Relaxed surfaces of C3N4Al8 (R-3m)

Miller indices refer to the conventional cell with roughly a = 3.2 Å, c = 55.0 Å. A slab's termination, or an adsorbate's site, needn't be the most stable one. Unless it was free, the lattice is the bulk crystal's, which may come from another functional.

A (0001) slab (8 Al, 3 C and 4 N atoms), relaxed in r2SCAN:
15
Lattice="3.2132 0 0 -1.6066 2.7827 0 0 0 30.5312" pbc="T T F"
Al 0 0 7.021
C 1.607 0.928 7.313
Al 1.607 0.928 9.276
N 0 0 9.961
Al 0 0 11.796
N 1.607 0.928 12.458
Al 1.607 0.928 14.293
C 0 0 15.266
Al 0 1.855 16.238
N 0 1.855 18.074
Al 0 0 18.735
N 0 0 20.57
Al 0 1.855 21.256
C 0 1.855 23.218
Al 0 0 23.51
